Relaxed point defects in Au2Ti3Cu (P4/nmm)

Each is one defect in a periodic cell, named by the atoms that it adds and removes. Nearby atoms may have rearranged, and its site needn't be the most stable one. Unless it was free, the lattice is the bulk crystal's, which may come from another functional.

One Cu vacancy (Au36Cu17Ti54), relaxed in r2SCAN:
107
Lattice="9.7477 0 0 9.7477 9.7477 0 19.4954 0 18.11" pbc="T T T"
Au 4.071 0.812 0.887
Au 7.301 0.812 0.887
Au 10.56 0.812 0.885
Au 7.301 4.071 0.886
Au 10.56 4.071 0.887
Au 13.819 4.071 0.886
Au 10.56 7.301 0.887
Au 13.819 7.301 0.886
Au 17.049 7.301 0.886
Ti 5.686 2.44 2.314
Ti 8.932 2.44 2.307
Ti 12.188 2.44 2.307
Ti 8.933 5.686 2.314
Ti 12.187 5.686 2.314
Ti 15.434 5.686 2.32
Ti 12.188 8.932 2.307
Ti 15.434 8.933 2.314
Ti 18.68 8.932 2.307
Ti 7.311 0.812 3.963
Ti 10.56 0.812 3.959
Ti 13.809 0.812 3.963
Ti 10.56 4.061 3.963
Ti 13.809 4.061 3.968
Ti 17.059 4.061 3.968
Ti 13.809 7.311 3.968
Ti 17.059 7.311 3.968
Ti 20.308 7.311 3.963
Cu 8.935 2.437 5.277
Cu 12.185 2.437 5.277
Cu 15.434 2.437 5.279
Cu 12.185 5.686 5.279
Cu 15.434 5.686 5.281
Cu 18.683 5.686 5.279
Cu 15.434 8.935 5.279
Cu 18.683 8.935 5.277
Cu 21.933 8.935 5.277
Au 10.56 0.812 6.743
Au 13.813 0.812 6.75
Au 17.055 0.812 6.75
Au 13.811 4.064 6.753
Au 17.056 4.064 6.753
Au 20.308 4.065 6.75
Au 17.056 7.309 6.753
Au 20.308 7.307 6.75
Au 23.559 7.309 6.753
Ti 12.183 2.435 8.211
Ti 15.434 2.439 8.224
Ti 18.685 2.435 8.211
Ti 15.434 5.686 8.23
Ti 18.681 5.686 8.224
Ti 21.934 5.686 8.224
Ti 18.685 8.937 8.211
Ti 21.931 8.937 8.211
Ti 25.182 8.934 8.224
Ti 13.801 0.812 9.903
Ti 17.066 0.812 9.903
Ti 20.308 0.812 9.884
Ti 17.067 4.053 9.905
Ti 20.308 4.054 9.903
Ti 23.548 4.053 9.905
Ti 20.308 7.319 9.903
Ti 23.548 7.319 9.905
Ti 26.815 7.319 9.905
Au 15.434 2.438 11.363
Au 18.707 2.413 11.377
Au 21.908 2.413 11.377
Au 18.682 5.686 11.363
Au 21.933 5.686 11.363
Au 25.182 5.686 11.369
Au 25.182 8.934 11.363
Au 21.908 8.96 11.377
Au 28.455 8.96 11.377
Cu 17.049 0.812 12.823
Cu 23.567 0.812 12.823
Cu 23.541 4.046 12.837
Cu 26.822 4.046 12.837
Cu 20.308 4.071 12.823
Cu 23.541 7.327 12.837
Cu 26.822 7.327 12.837
Cu 30.055 7.301 12.823
Ti 18.728 2.392 14.125
Ti 21.887 2.392 14.125
Ti 25.182 2.429 14.142
Ti 21.925 5.686 14.142
Ti 25.182 5.686 14.132
Ti 28.438 5.686 14.142
Ti 25.182 8.943 14.142
Ti 28.476 8.98 14.125
Ti 31.635 8.98 14.125
Ti 23.542 0.812 15.789
Ti 26.821 0.812 15.789
Ti 30.055 4.046 15.789
Ti 23.548 4.052 15.775
Ti 26.816 4.052 15.775
Ti 26.816 7.32 15.775
Ti 30.055 7.326 15.789
Ti 33.295 7.32 15.775
Ti 20.308 0.812 15.895
Au 25.182 2.438 17.204
Au 21.949 2.453 17.239
Au 28.414 2.453 17.239
Au 25.182 5.686 17.19
Au 28.43 5.686 17.204
Au 31.681 5.686 17.204
Au 28.414 8.919 17.239
Au 31.696 8.919 17.239
Au 34.929 8.935 17.204
